Relaxed structures from a DFT study of Cu substituting for Al at the Σ5 (210)[001] symmetric tilt grain boundary in L12 Al3Sc

They can include metastable forms and reference structures, such as a clean host or a free molecule. Learned potentials proposed many of the starting structures, and made any amorphous part.

A periodic cell (Al125CuSc42), relaxed in r2SCAN with the first 24 atoms held:
168
Lattice="12.2598 0 0 0 9.1379 0 0 0 26.415" pbc="T T T"
Al 2.043 1.541 0.216
Al 6.13 1.541 0.216
Al 10.217 1.541 0.216
Sc 0 8.482 0.871
Sc 4.087 8.482 0.871
Sc 8.173 8.482 0.871
Al 2.043 4.019 1.262
Al 6.13 4.019 1.262
Al 10.217 4.019 1.262
Al 0 2.273 1.929
Al 4.087 2.273 1.929
Al 8.173 2.273 1.929
Al 0 6.841 24.487
Al 4.087 6.841 24.487
Al 8.173 6.841 24.487
Al 2.043 8.588 25.153
Al 6.13 8.588 25.153
Al 10.217 8.588 25.153
Sc 0 3.913 25.544
Sc 4.087 3.913 25.544
Sc 8.173 3.913 25.544
Al 2.043 6.11 26.199
Al 6.13 6.11 26.199
Al 10.217 6.11 26.199
Al 2.047 6.924 2.256
Al 6.132 6.924 2.258
Al 10.216 6.924 2.257
Al 2.045 0.464 2.862
Al 6.13 0.463 2.867
Al 10.216 0.464 2.862
Sc 0 5.029 2.976
Sc 4.087 5.028 2.979
Sc 8.174 5.028 2.979
Al 0 7.798 3.824
Al 4.086 7.796 3.834
Al 8.172 7.796 3.834
Al 2.041 3.201 3.884
Al 6.128 3.205 3.893
Al 10.216 3.201 3.884
Sc 12.259 1.389 4.749
Sc 4.085 1.389 4.752
Sc 8.173 1.39 4.752
Al 2.04 5.926 4.82
Al 6.13 5.928 4.82
Al 10.219 5.925 4.821
Al 4.076 4.116 5.718
Al 8.18 4.117 5.718
Al 12.258 4.117 5.717
Al 2.042 8.689 5.652
Al 6.129 8.69 5.661
Al 10.216 8.69 5.652
Al 2.039 2.296 6.606
Al 6.129 2.287 6.611
Al 10.219 2.296 6.607
Sc 0 6.869 6.58
Sc 4.08 6.855 6.612
Sc 8.178 6.854 6.612
Al -0.001 0.456 7.503
Al 4.08 0.458 7.511
Al 8.179 0.458 7.511
Al 6.129 5.024 7.56
Al 1.987 5.056 7.618
Al 10.273 5.056 7.618
Al 2.006 7.77 8.401
Al 6.129 7.786 8.403
Al 10.252 7.771 8.401
Sc 0 3.159 8.455
Sc 4.076 3.191 8.463
Sc 8.182 3.191 8.463
Al 2.041 1.373 9.322
Al 6.13 1.368 9.321
Al 10.218 1.373 9.322
Al 4.086 5.917 9.38
Al 8.171 5.917 9.38
Cu 12.257 5.915 9.391
Al 1.99 4.122 10.327
Al 6.128 4.113 10.337
Al 10.265 4.123 10.327
Sc 4.065 8.67 10.251
Sc 8.193 8.67 10.251
Sc 12.258 8.714 10.252
Al 1.948 6.74 10.886
Al 10.306 6.738 10.885
Al 6.127 6.783 10.946
Al 4.079 2.312 11.27
Al 8.176 2.312 11.271
Al 12.258 2.318 11.279
Al 2.039 0.589 11.942
Al 6.129 0.573 11.931
Al 10.218 0.59 11.942
Sc 4.068 5.237 12.313
Sc 8.189 5.24 12.314
Sc 12.258 5.218 12.367
Al 6.126 3.044 12.986
Al 2.042 3.051 12.991
Al 10.208 3.051 12.991
Al 2.044 7.603 13.362
Al 6.129 7.619 13.405
Al 10.217 7.602 13.361
Sc 0 0.687 14.06
Sc 4.085 0.68 14.061
Sc 8.173 0.68 14.061
Al 6.129 5.148 14.449
Al 2.047 5.145 14.462
Al 10.213 5.145 14.463
Al -0.001 6.883 15.11
Al 4.084 6.883 15.114
Al 8.174 6.882 15.114
Al 2.045 2.225 15.456
Al 6.13 2.225 15.453
Al 10.215 2.224 15.456
Al 2.044 8.686 16.044
Al 10.219 8.686 16.044
Al 6.132 8.691 16.055
Sc 0 4.127 16.169
Sc 4.088 4.127 16.168
Sc 8.171 4.126 16.167
Al 0 1.355 17.023
Al 4.087 1.355 17.025
Al 8.173 1.355 17.025
Al 2.045 5.949 17.081
Al 10.217 5.949 17.081
Al 6.131 5.951 17.076
Sc 0 7.761 17.936
Sc 4.086 7.762 17.939
Sc 8.174 7.762 17.939
Al 2.044 3.223 18.01
Al 6.13 3.222 18.009
Al 10.216 3.222 18.01
Al 2.043 0.461 18.845
Al 6.13 0.461 18.846
Al 10.217 0.46 18.844
Al -0.001 5.036 18.905
Al 4.086 5.035 18.904
Al 8.172 5.035 18.904
Sc 0 2.292 19.802
Sc 4.086 2.291 19.803
Sc 8.173 2.292 19.803
Al 2.042 6.862 19.802
Al 6.13 6.861 19.802
Al 10.216 6.862 19.802
Al 0 8.686 20.699
Al 4.086 8.686 20.7
Al 8.174 8.686 20.7
Al 2.042 4.122 20.76
Al 6.129 4.122 20.76
Al 10.216 4.122 20.76
Al 2.042 1.362 21.596
Al 6.13 1.362 21.597
Al 10.216 1.362 21.596
Sc -0.001 5.959 21.664
Sc 4.086 5.959 21.664
Sc 8.172 5.959 21.664
Al 2.041 7.772 22.528
Al 6.128 7.772 22.527
Al 10.215 7.772 22.527
Al -0.001 3.227 22.582
Al 4.085 3.227 22.582
Al 8.173 3.227 22.582
Sc 0 0.457 23.435
Sc 4.086 0.457 23.435
Sc 8.173 0.457 23.435
Al 2.04 5.029 23.549
Al 6.127 5.03 23.55
Al 10.214 5.03 23.549
Al 2.042 2.356 24.158
Al 6.129 2.357 24.158
Al 10.216 2.356 24.158

A periodic cell (Al125CuSc42), relaxed in r2SCAN with the first 24 atoms held:
168
Lattice="12.2598 0 0 0 9.1379 0 0 0 26.415" pbc="T T T"
Al 2.043 1.541 0.216
Al 6.13 1.541 0.216
Al 10.217 1.541 0.216
Sc 0 8.482 0.871
Sc 4.087 8.482 0.871
Sc 8.173 8.482 0.871
Al 2.043 4.019 1.262
Al 6.13 4.019 1.262
Al 10.217 4.019 1.262
Al 0 2.273 1.929
Al 4.087 2.273 1.929
Al 8.173 2.273 1.929
Al 0 6.841 24.487
Al 4.087 6.841 24.487
Al 8.173 6.841 24.487
Al 2.043 8.588 25.153
Al 6.13 8.588 25.153
Al 10.217 8.588 25.153
Sc 0 3.913 25.544
Sc 4.087 3.913 25.544
Sc 8.173 3.913 25.544
Al 2.043 6.11 26.199
Al 6.13 6.11 26.199
Al 10.217 6.11 26.199
Al 2.045 6.922 2.26
Al 6.131 6.923 2.257
Al 10.219 6.924 2.257
Al 2.043 0.461 2.864
Al 6.13 0.461 2.863
Al 10.218 0.461 2.863
Sc 0.001 5.026 2.978
Sc 4.087 5.026 2.978
Sc 8.174 5.03 2.973
Al 0.001 7.794 3.835
Al 4.086 7.794 3.835
Al 8.173 7.795 3.832
Al 2.042 3.198 3.884
Al 6.129 3.2 3.884
Al 10.215 3.201 3.885
Sc -0.001 1.387 4.75
Sc 4.085 1.387 4.75
Sc 8.172 1.387 4.748
Al 2.043 5.923 4.826
Al 6.127 5.928 4.818
Al 10.219 5.928 4.817
Al 0.002 4.112 5.712
Al 4.081 4.112 5.712
Al 8.172 4.112 5.707
Al 2.042 8.685 5.655
Al 6.127 8.687 5.657
Al 10.218 8.687 5.657
Al 2.042 2.289 6.612
Al 6.131 2.284 6.601
Al 10.213 2.284 6.601
Sc 0.005 6.853 6.619
Sc 4.08 6.852 6.619
Sc 8.173 6.853 6.607
Al 0.008 0.462 7.514
Al 4.078 0.462 7.514
Al 8.173 0.458 7.505
Al 2.043 5.009 7.621
Al 6.129 5.026 7.561
Al 10.217 5.025 7.561
Sc 4.105 3.181 8.439
Sc 12.24 3.181 8.439
Al 2.042 7.798 8.411
Al 6.122 7.785 8.403
Al 10.222 7.786 8.403
Sc 8.172 3.185 8.462
Al 6.122 1.372 9.319
Al 10.224 1.372 9.319
Al 2.043 1.448 9.36
Al 0.018 5.873 9.406
Al 4.067 5.873 9.406
Al 8.172 5.921 9.379
Sc 8.172 8.693 10.246
Cu 2.042 4.132 10.311
Al 6.124 4.114 10.341
Al 10.218 4.114 10.341
Sc 0.019 8.68 10.255
Sc 4.065 8.68 10.256
Al 2.041 6.682 10.929
Al 6.124 6.788 10.943
Al 10.217 6.787 10.943
Al 0.032 2.364 11.237
Al 4.051 2.365 11.238
Al 8.171 2.313 11.283
Al 6.114 0.589 11.932
Al 10.231 0.589 11.932
Al 2.043 0.605 11.953
Sc 8.172 5.234 12.332
Sc 4.112 5.27 12.368
Sc 12.232 5.271 12.367
Al 2.039 3.117 12.901
Al 6.108 3.052 12.985
Al 10.23 3.052 12.984
Al 2.043 7.616 13.368
Al 6.132 7.624 13.405
Al 10.214 7.623 13.403
Sc 4.089 0.695 14.056
Sc 8.172 0.691 14.059
Sc 12.256 0.696 14.056
Al 2.043 5.145 14.46
Al 6.139 5.145 14.471
Al 10.207 5.145 14.47
Al 0 6.889 15.118
Al 4.085 6.889 15.118
Al 8.172 6.891 15.128
Al 2.043 2.259 15.413
Al 6.132 2.239 15.455
Al 10.215 2.239 15.455
Al 2.045 8.708 16.041
Al 6.131 8.702 16.055
Al 10.219 8.702 16.055
Sc 4.089 4.14 16.176
Sc 8.173 4.136 16.184
Sc 12.258 4.14 16.176
Al 0.009 1.369 17.017
Al 4.077 1.369 17.017
Al 8.173 1.364 17.026
Al 2.044 5.958 17.083
Al 6.132 5.96 17.088
Al 10.216 5.959 17.088
Sc 0.002 7.772 17.937
Sc 4.085 7.772 17.937
Sc 8.173 7.772 17.947
Al 2.043 3.225 18.003
Al 6.128 3.23 18.015
Al 10.218 3.23 18.015
Al 2.043 0.468 18.847
Al 6.128 0.47 18.846
Al 10.219 0.47 18.846
Al 0.001 5.043 18.908
Al 4.084 5.044 18.909
Al 8.172 5.043 18.912
Sc 0.001 2.298 19.802
Sc 4.084 2.298 19.802
Sc 8.173 2.297 19.804
Al 2.043 6.869 19.803
Al 6.128 6.87 19.805
Al 10.217 6.87 19.805
Al 0.001 8.692 20.7
Al 4.086 8.693 20.7
Al 8.173 8.693 20.703
Al 2.042 4.127 20.76
Al 6.128 4.127 20.763
Al 10.216 4.127 20.762
Al 2.043 1.367 21.597
Al 6.128 1.367 21.598
Al 10.217 1.367 21.598
Sc -0.001 5.964 21.666
Sc 4.085 5.964 21.666
Sc 8.172 5.965 21.666
Al 2.041 7.776 22.528
Al 6.128 7.777 22.529
Al 10.215 7.776 22.529
Al -0.001 3.231 22.582
Al 4.085 3.231 22.582
Al 8.172 3.231 22.583
Sc 0 0.46 23.437
Sc 4.086 0.46 23.437
Sc 8.173 0.461 23.438
Al 2.041 5.032 23.55
Al 6.127 5.032 23.55
Al 10.214 5.032 23.55
Al 2.042 2.359 24.159
Al 6.128 2.359 24.159
Al 10.216 2.359 24.159

A slab (Al125CuSc42), relaxed in r2SCAN with the first 24 atoms held:
168
Lattice="12.2598 0 0 0 9.1379 0 0 0 38.92" pbc="T T F"
Al 0.001 6.84 17.536
Al 4.088 6.84 17.536
Al 8.174 6.84 17.536
Al 2.044 8.568 18.208
Al 6.131 8.568 18.208
Al 10.217 8.568 18.208
Sc 0.001 3.914 18.576
Sc 4.088 3.914 18.576
Sc 8.174 3.914 18.576
Al 2.044 6.105 19.265
Al 6.131 6.105 19.265
Al 10.217 6.105 19.265
Al 2.044 1.536 19.653
Al 6.131 1.536 19.653
Al 10.217 1.536 19.653
Sc 0.001 8.483 20.342
Sc 4.088 8.483 20.342
Sc 8.174 8.483 20.342
Al 2.044 3.999 20.71
Al 6.131 3.999 20.71
Al 10.217 3.999 20.71
Al 0.001 2.271 21.382
Al 4.088 2.271 21.382
Al 8.174 2.271 21.382
Al 2.038 7.721 6.492
Al 6.124 7.721 6.492
Al 10.211 7.721 6.492
Sc 4.082 0.464 7.273
Sc 8.169 0.464 7.273
Sc 12.255 0.464 7.273
Al 2.037 5.134 7.479
Al 6.124 5.134 7.479
Al 10.21 5.134 7.479
Al 4.082 6.812 8.112
Al 8.169 6.812 8.112
Al 12.255 6.812 8.112
Al 2.041 2.31 8.268
Al 6.127 2.31 8.267
Al 10.214 2.31 8.268
Al 2.039 8.659 9.12
Al 6.126 8.659 9.12
Al 10.213 8.659 9.12
Sc 4.083 4.131 9.239
Sc 8.169 4.131 9.239
Sc 12.256 4.131 9.239
Al 4.083 1.379 10.037
Al 8.17 1.379 10.037
Al 12.256 1.379 10.037
Al 2.039 5.966 10.127
Al 6.126 5.966 10.127
Al 10.212 5.966 10.127
Al 2.04 3.2 11.015
Al 6.127 3.199 11.014
Al 10.213 3.2 11.015
Sc 4.083 7.79 11.018
Sc 8.169 7.79 11.018
Sc 12.256 7.79 11.018
Al 2.041 0.478 11.906
Al 6.127 0.478 11.906
Al 10.214 0.478 11.906
Al 4.083 5.047 11.952
Al 8.169 5.047 11.952
Al 12.256 5.047 11.952
Sc 4.084 2.3 12.839
Sc 8.17 2.3 12.839
Sc 12.257 2.3 12.839
Al 2.041 6.867 12.859
Al 6.127 6.867 12.859
Al 10.214 6.867 12.859
Al 2.041 4.129 13.799
Al 6.128 4.129 13.799
Al 10.214 4.129 13.799
Al 4.084 8.696 13.765
Al 8.17 8.696 13.766
Al 12.257 8.696 13.766
Al 2.04 1.371 14.645
Al 6.127 1.371 14.645
Al 10.213 1.371 14.645
Sc 4.084 5.965 14.721
Sc 8.171 5.965 14.721
Sc 12.257 5.965 14.721
Al -0.001 3.233 15.619
Al 4.086 3.233 15.619
Al 8.172 3.233 15.619
Al 2.041 7.781 15.587
Al 6.127 7.782 15.587
Al 10.214 7.782 15.587
Sc 0 0.468 16.506
Sc 4.086 0.467 16.506
Sc 8.173 0.468 16.507
Al 2.042 5.037 16.597
Al 6.129 5.037 16.596
Al 10.215 5.037 16.596
Al 2.043 2.37 17.192
Al 6.13 2.37 17.192
Al 10.216 2.37 17.192
Al 2.044 6.941 21.724
Al 6.131 6.941 21.725
Al 10.216 6.941 21.725
Al 2.042 0.469 22.321
Al 6.13 0.47 22.322
Al 10.215 0.47 22.323
Sc -0.001 5.038 22.409
Sc 4.087 5.038 22.409
Sc 8.173 5.039 22.409
Al 2.041 3.213 23.331
Al 6.129 3.215 23.333
Al 10.213 3.215 23.333
Al -0.001 7.803 23.297
Al 4.085 7.803 23.297
Al 8.172 7.804 23.3
Sc 4.085 1.398 24.197
Sc 8.171 1.398 24.201
Sc 12.257 1.398 24.197
Al 2.04 5.944 24.27
Al 6.128 5.942 24.273
Al 10.212 5.942 24.273
Al 2.041 8.703 25.121
Al 6.128 8.702 25.12
Al 10.214 8.702 25.12
Al 4.083 4.129 25.153
Al 8.171 4.13 25.152
Al 12.258 4.13 25.153
Al 2.041 2.298 26.059
Al 6.126 2.301 26.062
Al 10.215 2.301 26.062
Sc 4.085 6.875 26.076
Sc 8.17 6.872 26.082
Sc 12.256 6.875 26.076
Al 4.083 0.479 26.967
Al 8.169 0.483 26.97
Al 12.256 0.48 26.967
Al 6.125 5.049 27.013
Al 10.216 5.049 27.015
Al 2.041 5.054 27.007
Sc 4.081 3.221 27.901
Sc 8.169 3.227 27.902
Sc 12.258 3.222 27.901
Al 2.041 7.784 27.901
Al 6.126 7.772 27.906
Al 10.216 7.772 27.905
Al 2.04 1.402 28.782
Al 6.125 1.403 28.797
Al 10.213 1.405 28.796
Al 0 5.959 28.878
Al 4.078 5.96 28.877
Al 8.169 5.953 28.882
Sc 4.081 8.704 29.688
Sc 8.17 8.708 29.683
Sc 12.257 8.705 29.689
Al 2.04 4.149 29.766
Al 6.119 4.088 29.809
Al 10.221 4.087 29.809
Al 2.04 6.921 30.628
Al 6.118 6.889 30.648
Al 10.225 6.888 30.648
Al 0.002 2.233 30.826
Al 4.079 2.232 30.822
Al 8.171 2.253 30.817
Cu 2.038 0.713 31.182
Al 6.12 0.577 31.442
Al 10.216 0.579 31.444
Sc 0.019 5.038 31.637
Sc 4.062 5.039 31.636
Sc 8.17 5.052 31.64
Al 2.04 3.121 32.336
Al 6.133 3.169 32.421
Al 10.206 3.168 32.423

A slab (Al125CuSc42), relaxed in r2SCAN with the first 24 atoms held:
168
Lattice="12.2598 0 0 0 9.1379 0 0 0 38.92" pbc="T T F"
Al 0.001 6.84 17.536
Al 4.088 6.84 17.536
Al 8.174 6.84 17.536
Al 2.044 8.568 18.208
Al 6.131 8.568 18.208
Al 10.217 8.568 18.208
Sc 0.001 3.914 18.576
Sc 4.088 3.914 18.576
Sc 8.174 3.914 18.576
Al 2.044 6.105 19.265
Al 6.131 6.105 19.265
Al 10.217 6.105 19.265
Al 2.044 1.536 19.653
Al 6.131 1.536 19.653
Al 10.217 1.536 19.653
Sc 0.001 8.483 20.342
Sc 4.088 8.483 20.342
Sc 8.174 8.483 20.342
Al 2.044 3.999 20.71
Al 6.131 3.999 20.71
Al 10.217 3.999 20.71
Al 0.001 2.271 21.382
Al 4.088 2.271 21.382
Al 8.174 2.271 21.382
Al 2.038 7.72 6.491
Al 6.124 7.72 6.491
Al 10.211 7.72 6.491
Sc 4.082 0.464 7.273
Sc 8.169 0.464 7.273
Sc 12.255 0.464 7.273
Al 2.037 5.133 7.479
Al 6.124 5.133 7.479
Al 10.21 5.133 7.479
Al 4.082 6.811 8.111
Al 8.169 6.811 8.111
Al 12.255 6.811 8.111
Al 2.041 2.31 8.267
Al 6.127 2.31 8.267
Al 10.214 2.31 8.267
Al 2.039 8.658 9.119
Al 6.126 8.658 9.119
Al 10.213 8.658 9.119
Sc 4.083 4.13 9.238
Sc 8.169 4.13 9.238
Sc 12.256 4.13 9.238
Al 4.083 1.379 10.037
Al 8.17 1.379 10.037
Al 12.256 1.379 10.037
Al 2.039 5.966 10.127
Al 6.126 5.966 10.127
Al 10.212 5.966 10.127
Al 2.04 3.199 11.014
Al 6.127 3.199 11.014
Al 10.213 3.199 11.014
Sc 4.083 7.789 11.018
Sc 8.169 7.789 11.018
Sc 12.256 7.789 11.018
Al 2.041 0.477 11.905
Al 6.127 0.477 11.905
Al 10.214 0.477 11.905
Al 4.083 5.047 11.952
Al 8.17 5.047 11.952
Al 12.256 5.047 11.952
Sc 4.084 2.3 12.838
Sc 8.17 2.3 12.838
Sc 12.257 2.3 12.838
Al 2.041 6.866 12.859
Al 6.127 6.866 12.859
Al 10.214 6.866 12.859
Al 2.041 4.129 13.799
Al 6.128 4.129 13.799
Al 10.214 4.129 13.799
Al 4.083 8.696 13.765
Al 8.17 8.696 13.765
Al 12.257 8.696 13.765
Al 2.04 1.37 14.644
Al 6.127 1.37 14.644
Al 10.213 1.37 14.644
Sc 4.084 5.965 14.721
Sc 8.171 5.965 14.72
Sc 12.257 5.965 14.721
Al -0.001 3.232 15.619
Al 4.086 3.232 15.619
Al 8.172 3.232 15.619
Al 2.041 7.781 15.587
Al 6.127 7.781 15.586
Al 10.214 7.781 15.586
Sc -0.001 0.467 16.506
Sc 4.087 0.467 16.506
Sc 8.173 0.467 16.506
Al 2.042 5.037 16.596
Al 6.129 5.037 16.596
Al 10.216 5.037 16.596
Al 2.044 2.369 17.192
Al 6.13 2.369 17.192
Al 10.217 2.369 17.192
Al 2.043 6.941 21.723
Al 6.131 6.942 21.726
Al 10.215 6.943 21.726
Al 2.042 0.47 22.322
Al 6.13 0.47 22.323
Al 10.214 0.47 22.323
Sc 4.088 5.039 22.406
Sc 8.173 5.039 22.408
Sc 12.258 5.039 22.406
Al 2.041 3.213 23.331
Al 6.127 3.214 23.333
Al 10.213 3.214 23.333
Al 4.085 7.803 23.298
Al 8.172 7.804 23.301
Al 12.258 7.803 23.298
Sc 4.083 1.396 24.201
Sc 8.17 1.397 24.203
Sc 12.257 1.396 24.202
Al 2.04 5.94 24.266
Al 6.13 5.942 24.273
Al 10.211 5.942 24.273
Al 4.084 4.128 25.147
Al 12.256 4.129 25.147
Al 2.041 8.7 25.125
Al 6.127 8.702 25.125
Al 10.215 8.702 25.126
Al 8.17 4.131 25.156
Al 2.04 2.296 26.06
Al 6.127 2.302 26.063
Al 10.213 2.303 26.063
Sc 4.086 6.87 26.07
Sc 8.171 6.873 26.084
Sc 12.255 6.871 26.069
Al 0.001 0.477 26.975
Al 4.076 0.477 26.975
Al 8.169 0.483 26.973
Al 2.04 5.046 26.996
Al 6.124 5.054 27.02
Al 10.216 5.053 27.02
Sc 0.001 3.225 27.891
Sc 4.077 3.224 27.891
Sc 8.168 3.226 27.908
Al 2.04 7.784 27.901
Al 6.121 7.773 27.912
Al 10.22 7.773 27.912
Al 2.039 1.404 28.806
Al 6.117 1.405 28.796
Al 10.221 1.407 28.798
Al 0.01 5.96 28.884
Al 4.069 5.961 28.884
Al 8.17 5.957 28.884
Sc 0.014 8.695 29.702
Sc 4.063 8.697 29.699
Sc 8.169 8.718 29.685
Al 6.111 4.109 29.801
Al 10.226 4.108 29.801
Al 2.039 4.176 29.784
Cu 2.04 6.786 30.288
Al 6.123 6.892 30.644
Al 10.217 6.891 30.643
Al 0.019 2.263 30.799
Al 4.059 2.262 30.798
Al 8.17 2.257 30.826
Al 6.107 0.586 31.441
Al 10.226 0.588 31.443
Al 2.037 0.525 31.452
Sc 8.169 5.046 31.644
Sc 0.032 5.081 31.637
Sc 4.047 5.081 31.638
Al 2.039 3.177 32.402
Al 6.102 3.183 32.419
Al 10.237 3.184 32.422

A slab (Al125CuSc42), relaxed in r2SCAN with the first 24 atoms held:
168
Lattice="12.2598 0 0 0 9.1379 0 0 0 38.92" pbc="T T F"
Al 0.001 6.84 17.536
Al 4.088 6.84 17.536
Al 8.174 6.84 17.536
Al 2.044 8.568 18.208
Al 6.131 8.568 18.208
Al 10.217 8.568 18.208
Sc 0.001 3.914 18.576
Sc 4.088 3.914 18.576
Sc 8.174 3.914 18.576
Al 2.044 6.105 19.265
Al 6.131 6.105 19.265
Al 10.217 6.105 19.265
Al 2.044 1.536 19.653
Al 6.131 1.536 19.653
Al 10.217 1.536 19.653
Sc 0.001 8.483 20.342
Sc 4.088 8.483 20.342
Sc 8.174 8.483 20.342
Al 2.044 3.999 20.71
Al 6.131 3.999 20.71
Al 10.217 3.999 20.71
Al 0.001 2.271 21.382
Al 4.088 2.271 21.382
Al 8.174 2.271 21.382
Al 2.038 7.721 6.491
Al 6.124 7.721 6.491
Al 10.211 7.721 6.491
Sc 4.082 0.465 7.272
Sc 8.169 0.465 7.272
Sc 12.256 0.465 7.272
Al 2.037 5.134 7.479
Al 6.124 5.134 7.479
Al 10.21 5.134 7.479
Al 4.082 6.812 8.111
Al 8.169 6.812 8.111
Al 12.255 6.812 8.111
Al 2.041 2.311 8.267
Al 6.128 2.311 8.267
Al 10.214 2.311 8.267
Al 2.04 8.659 9.119
Al 6.126 8.659 9.119
Al 10.213 8.659 9.119
Sc 4.083 4.131 9.238
Sc 8.169 4.131 9.238
Sc 12.256 4.131 9.238
Al 4.083 1.38 10.037
Al 8.17 1.38 10.037
Al 12.256 1.38 10.037
Al 2.039 5.967 10.127
Al 6.126 5.967 10.127
Al 10.212 5.967 10.127
Al 2.04 3.2 11.014
Al 6.127 3.2 11.014
Al 10.213 3.2 11.014
Sc 4.083 7.79 11.017
Sc 8.17 7.79 11.017
Sc 12.256 7.79 11.017
Al 2.041 0.478 11.906
Al 6.127 0.478 11.906
Al 10.214 0.478 11.905
Al 4.083 5.047 11.952
Al 8.17 5.047 11.952
Al 12.256 5.047 11.952
Sc 4.084 2.3 12.838
Sc 8.171 2.3 12.838
Sc 12.257 2.3 12.838
Al 2.041 6.867 12.859
Al 6.128 6.867 12.859
Al 10.214 6.867 12.859
Al 2.041 4.129 13.799
Al 6.128 4.13 13.799
Al 10.214 4.13 13.799
Al 4.084 8.696 13.765
Al 8.17 8.696 13.765
Al 12.257 8.696 13.765
Al 2.04 1.37 14.644
Al 6.127 1.37 14.644
Al 10.214 1.37 14.644
Sc 4.084 5.965 14.721
Sc 8.171 5.965 14.72
Sc 12.258 5.965 14.721
Al -0.001 3.232 15.619
Al 4.086 3.232 15.619
Al 8.172 3.233 15.619
Al 2.041 7.781 15.586
Al 6.127 7.782 15.586
Al 10.214 7.782 15.586
Sc 0 0.467 16.507
Sc 4.086 0.467 16.506
Sc 8.173 0.467 16.505
Al 2.042 5.038 16.597
Al 6.129 5.037 16.596
Al 10.215 5.037 16.596
Al 2.044 2.37 17.192
Al 6.13 2.369 17.192
Al 10.217 2.37 17.192
Al 2.044 6.939 21.724
Al 6.129 6.939 21.725
Al 10.217 6.939 21.725
Al 2.042 0.468 22.322
Al 6.128 0.469 22.32
Al 10.216 0.469 22.32
Sc 0.001 5.036 22.413
Sc 4.085 5.036 22.413
Sc 8.173 5.037 22.409
Al 2.041 3.213 23.333
Al 6.126 3.211 23.332
Al 10.215 3.212 23.331
Al 0 7.803 23.298
Al 4.084 7.803 23.298
Al 8.173 7.802 23.296
Sc -0.001 1.397 24.2
Sc 4.083 1.397 24.2
Sc 8.171 1.397 24.195
Al 2.04 5.941 24.271
Al 6.127 5.939 24.271
Al 10.214 5.94 24.271
Al 8.171 4.127 25.147
Al 2.041 8.698 25.119
Al 6.128 8.699 25.115
Al 10.214 8.699 25.114
Al 4.083 4.128 25.158
Al 12.258 4.128 25.158
Al 2.041 2.301 26.065
Al 6.125 2.297 26.059
Al 10.217 2.298 26.059
Sc 4.084 6.874 26.076
Sc 8.171 6.868 26.075
Sc 12.257 6.874 26.076
Al 4.09 0.479 26.965
Al 8.17 0.48 26.959
Al 12.249 0.479 26.964
Al 2.041 5.047 26.992
Al 6.124 5.043 27.006
Al 10.218 5.044 27.007
Sc 4.086 3.219 27.922
Sc 8.17 3.218 27.886
Sc 12.253 3.219 27.922
Al 2.04 7.766 27.904
Al 6.129 7.77 27.893
Al 10.211 7.77 27.893
Al 2.039 1.386 28.779
Al 6.134 1.393 28.797
Al 10.204 1.393 28.796
Al 8.169 5.941 28.87
Al 4.089 5.959 28.872
Al 12.25 5.958 28.872
Al 2.041 4.218 29.726
Sc 4.091 8.696 29.673
Sc 8.169 8.684 29.667
Sc 12.247 8.696 29.671
Al 6.146 4.076 29.796
Al 10.195 4.077 29.797
Al 6.128 6.872 30.638
Al 10.214 6.872 30.636
Al 2.04 6.893 30.678
Al 8.17 2.236 30.777
Al 4.149 2.208 30.853
Al 12.193 2.207 30.855
Al 6.154 0.541 31.44
Al 10.182 0.542 31.439
Al 2.037 0.558 31.404
Sc 4.114 5.029 31.614
Sc 8.17 5.04 31.638
Sc 12.227 5.027 31.616
Cu 2.041 3.046 31.817
Al 6.169 3.142 32.427
Al 10.171 3.142 32.426
